Relaxed structures: Fm-3m PbF2(111) on P2/c ScTaO4(010)

5 cells of PbF2(111) on 3 of ScTaO4(010), with [1-21] along [10-1]; the film is strained by +2.1% and −4.2% in the plane and +1.3% along its normal. The learned potential PET-MAD placed the film on the substrate, for up to three pairs of terminations. DFT then relaxed up to 6 Å on each side of the interface, with the rest of the substrate held and the rest of the film rigid, and the same atoms of each slab alone.

The interface (60 F, 96 O, 30 Pb, 24 Sc and 24 Ta atoms), relaxed in r2SCAN+rVV10:
234
Lattice="4.9332 5.1068 0 -9.4768 5.1068 0 0 0 56" pbc="T T F"
O -3.511 2.287 7.101
O 1.292 2.287 7.101
O -5.916 5.387 7.102
O -1.112 5.387 7.102
O 3.691 5.387 7.102
O -3.381 7.393 7.101
Sc -4.713 3.837 7.711
Sc 0.09 3.837 7.711
Sc -4.583 8.944 7.711
Ta -2.379 1.281 8.189
Ta -7.052 6.388 8.189
Ta -2.249 6.388 8.189
O -1.26 2.829 8.722
O -8.166 4.843 8.726
O -3.363 4.843 8.726
O 1.441 4.843 8.726
O -5.934 7.936 8.722
O -1.13 7.936 8.722
O -3.414 2.269 9.873
O 1.389 2.269 9.873
O -6.008 5.398 9.875
O -1.204 5.398 9.875
O 3.599 5.398 9.875
O -3.284 7.376 9.873
Ta -7.108 3.832 10.334
Ta -2.304 3.832 10.334
Ta 2.499 3.832 10.334
Sc 0.033 1.276 11.092
Sc -4.641 6.382 11.092
Sc 0.163 6.382 11.092
O -1.061 3.024 11.49
O -8.354 4.637 11.491
O -3.55 4.637 11.491
O 1.253 4.637 11.491
O -5.735 8.131 11.49
O -0.931 8.131 11.49
O -3.616 2.072 12.767
O 1.187 2.072 12.767
O -5.796 5.589 12.767
O -0.993 5.589 12.767
O 3.811 5.589 12.767
O -3.486 7.178 12.767
Sc -4.706 3.83 13.123
Sc 0.097 3.83 13.123
Sc -4.576 8.937 13.123
Ta -2.369 1.277 13.947
Ta -7.043 6.384 13.947
Ta -2.239 6.384 13.947
O -1.281 2.881 14.356
O -8.131 4.779 14.356
O -3.328 4.779 14.356
O 1.476 4.779 14.356
O -5.954 7.988 14.356
O -1.151 7.988 14.356
O -3.393 2.226 15.553
O 1.411 2.226 15.553
O -6.019 5.434 15.553
O -1.216 5.434 15.553
O 3.587 5.434 15.553
O -3.263 7.333 15.553
Ta -7.108 3.83 15.961
Ta -2.304 3.83 15.961
Ta 2.499 3.83 15.961
Sc 0.032 1.277 16.786
Sc -4.641 6.384 16.786
Sc 0.162 6.384 16.786
O -1.058 3.035 17.142
O -8.354 4.625 17.142
O -3.551 4.625 17.142
O 1.252 4.625 17.142
O -5.731 8.142 17.142
O -0.928 8.142 17.142
O -3.616 2.072 18.442
O 1.187 2.072 18.442
O -5.796 5.589 18.442
O -0.993 5.589 18.442
O 3.811 5.589 18.442
O -3.486 7.178 18.442
Sc -4.706 3.83 18.798
Sc 0.097 3.83 18.798
Sc -4.576 8.937 18.798
Ta -2.369 1.277 19.622
Ta -7.043 6.384 19.622
Ta -2.239 6.384 19.622
O -1.281 2.881 20.031
O -8.131 4.779 20.031
O -3.328 4.779 20.031
O 1.476 4.779 20.031
O -5.954 7.988 20.031
O -1.151 7.988 20.031
O -3.393 2.226 21.228
O 1.411 2.226 21.228
O -6.019 5.434 21.228
O -1.216 5.434 21.228
O 3.587 5.434 21.228
O -3.263 7.333 21.228
Ta -7.108 3.83 21.637
Ta -2.304 3.83 21.637
Ta 2.499 3.83 21.637
Sc 0.032 1.277 22.461
Sc -4.641 6.384 22.461
Sc 0.162 6.384 22.461
O -1.058 3.035 22.817
O -8.354 4.625 22.817
O -3.551 4.625 22.817
O 1.252 4.625 22.817
O -5.731 8.142 22.817
O -0.928 8.142 22.817
O -3.607 2.091 24.084
O 1.206 2.083 24.078
O -5.784 5.583 24.135
O -0.984 5.59 24.123
O 3.817 5.596 24.124
O -3.473 7.188 24.104
Sc -4.7 3.824 24.484
Sc 0.097 3.828 24.467
Sc -4.579 8.933 24.484
Ta -2.365 1.315 25.269
Ta -7.044 6.407 25.271
Ta -2.242 6.383 25.285
O -1.285 2.899 25.704
O -8.159 4.828 25.699
O -3.326 4.805 25.694
O 1.441 4.84 25.663
O -5.959 7.984 25.709
O -1.15 7.987 25.727
O -3.451 2.312 26.842
O 1.311 2.299 26.801
O 3.537 5.455 26.923
O -3.322 7.349 26.855
O -6.066 5.457 26.982
O -1.207 5.457 26.962
Ta 2.373 3.909 27.326
Ta -2.213 8.937 27.342
Ta -2.304 3.873 27.375
Sc 0.073 1.287 27.95
Sc -4.698 6.509 28.017
Sc 0.2 6.527 28.037
O -1.237 2.851 28.503
O -8.429 4.564 28.451
O -3.503 4.78 28.499
O 1.22 4.757 28.499
O -6.037 8.035 28.486
O -1.172 8.008 28.592
F 0.832 1.603 29.775
F 1.046 7.083 29.829
F -4.568 6.735 30.041
Pb -4.317 4.314 30.929
Pb -1.518 1.469 31.026
Pb 2.525 2.687 30.992
Pb -2.958 8.493 30.983
Pb -0.476 5.327 31.215
F -5.002 9.395 31.646
F -6.667 5.448 31.673
F -2.798 6.115 31.82
F 0.205 3.008 31.857
F -2.446 3.377 31.93
F 1.698 5.2 31.941
F -0.461 7.537 32.112
F -1.368 1.367 33.44
F -3.144 8.527 33.378
F -4.316 4.521 33.545
F -0.485 5.317 33.492
F -6.979 7.567 33.456
Pb -3.737 2.192 34.241
Pb 4.022 4.202 34.349
Pb -6.501 5.191 34.334
Pb -2.659 6.204 34.338
Pb 0.194 3.116 34.376
F 0.733 0.77 35.218
F -2.071 3.834 35.218
F 1.798 4.855 35.218
F -4.875 6.898 35.218
F -1.006 7.919 35.218
F -3.678 2.079 36.904
F 0.191 3.1 36.904
F -6.482 5.143 36.904
F -2.613 6.164 36.904
F -5.417 9.228 36.904
Pb -2.051 3.806 37.786
Pb 1.818 4.828 37.786
Pb -8.724 5.849 37.786
Pb -4.855 6.87 37.786
Pb -0.986 7.892 37.786
F -1.491 1.451 38.665
F 2.378 2.472 38.665
F -4.295 4.515 38.665
F -0.426 5.536 38.665
F -3.23 8.6 38.665
F -2.033 3.781 40.352
F 1.835 4.803 40.352
F -8.706 5.824 40.352
F -4.837 6.845 40.352
F -0.969 7.867 40.352
Pb -1.471 1.423 41.234
Pb -4.275 4.487 41.234
Pb -0.407 5.509 41.234
Pb -7.079 7.551 41.234
Pb -3.211 8.572 41.234
F -3.715 2.132 42.113
F 0.154 3.153 42.113
F 4.022 4.174 42.113
F -6.519 5.196 42.113
F -2.65 6.217 42.113
F -1.453 1.398 43.8
F -4.257 4.462 43.8
F -0.389 5.484 43.8
F -7.062 7.526 43.8
F -3.193 8.547 43.8
Pb -3.7 2.108 44.699
Pb 0.169 3.129 44.699
Pb -6.504 5.172 44.699
Pb -2.635 6.193 44.699
Pb -5.439 9.257 44.699
F 0.731 0.777 45.64
F -2.073 3.841 45.64
F 1.796 4.862 45.64
F -4.877 6.905 45.64
F -1.008 7.926 45.64
F -3.67 2.068 47.175
F 0.199 3.09 47.175
F -6.474 5.132 47.175
F -2.605 6.154 47.175
F -5.409 9.218 47.175
Pb -2.048 3.798 48.127
Pb 1.821 4.819 48.127
Pb -8.72 5.841 48.127
Pb -4.852 6.862 48.127
Pb -0.983 7.883 48.127
F -1.478 1.43 48.845
F -4.282 4.494 48.845
F -0.413 5.516 48.845
F -7.086 7.558 48.845
F -3.217 8.58 48.845

The strained slab of Fm-3m PbF2(111) alone (60 F and 30 Pb atoms), relaxed in r2SCAN+rVV10:
90
Lattice="4.9332 5.1068 0 -9.4768 5.1068 0 0 0 32" pbc="T T F"
F -2.052 3.802 6.714
F 1.818 4.827 6.696
F -8.722 5.848 6.708
F -4.858 6.868 6.704
F -0.987 7.895 6.695
Pb -1.482 1.431 7.415
Pb -4.285 4.498 7.414
Pb -0.42 5.519 7.414
Pb -7.093 7.56 7.417
Pb -3.224 8.581 7.414
F 4.014 4.186 8.35
F -2.661 6.228 8.35
F -3.724 2.146 8.353
F 0.143 3.166 8.351
F -6.525 5.206 8.351
F -1.447 1.385 9.875
F -4.257 4.45 9.871
F -0.382 5.476 9.873
F -7.061 7.518 9.873
F -3.191 8.539 9.875
Pb -3.695 2.104 10.824
Pb 0.171 3.127 10.823
Pb -6.502 5.171 10.823
Pb -2.633 6.188 10.82
Pb -5.439 9.252 10.822
F 0.731 0.77 11.71
F -2.073 3.834 11.71
F 1.796 4.856 11.71
F -4.877 6.898 11.71
F -1.008 7.92 11.71
F -3.68 2.079 13.397
F 0.189 3.101 13.397
F -6.484 5.143 13.397
F -2.615 6.165 13.397
F -5.419 9.229 13.397
Pb -2.053 3.806 14.279
Pb 1.816 4.828 14.279
Pb -8.726 5.849 14.279
Pb -4.857 6.871 14.279
Pb -0.988 7.892 14.279
F -1.493 1.451 15.158
F 2.376 2.472 15.158
F -4.297 4.515 15.158
F -0.428 5.536 15.158
F -3.233 8.601 15.158
F -2.035 3.781 16.845
F 1.833 4.803 16.845
F -8.708 5.824 16.845
F -4.839 6.846 16.845
F -0.971 7.867 16.845
Pb -1.473 1.423 17.727
Pb -4.277 4.487 17.727
Pb -0.409 5.509 17.727
Pb -7.081 7.551 17.727
Pb -3.213 8.573 17.727
F -3.717 2.132 18.606
F 0.151 3.153 18.606
F 4.02 4.175 18.606
F -6.521 5.196 18.606
F -2.653 6.217 18.606
F -1.455 1.398 20.293
F -4.26 4.462 20.293
F -0.391 5.484 20.293
F -7.064 7.526 20.293
F -3.195 8.548 20.293
Pb -3.702 2.108 21.192
Pb 0.167 3.129 21.192
Pb -6.506 5.172 21.192
Pb -2.637 6.193 21.192
Pb -5.441 9.257 21.192
F 0.729 0.777 22.133
F -2.075 3.841 22.133
F 1.794 4.862 22.133
F -4.879 6.905 22.133
F -1.01 7.926 22.133
F -3.672 2.068 23.667
F 0.197 3.09 23.667
F -6.476 5.133 23.667
F -2.607 6.154 23.667
F -5.411 9.218 23.667
Pb -2.05 3.798 24.62
Pb 1.819 4.819 24.62
Pb -8.723 5.841 24.62
Pb -4.854 6.862 24.62
Pb -0.985 7.883 24.62
F -1.48 1.43 25.338
F -4.284 4.494 25.338
F -0.415 5.516 25.338
F -7.088 7.559 25.338
F -3.219 8.58 25.338
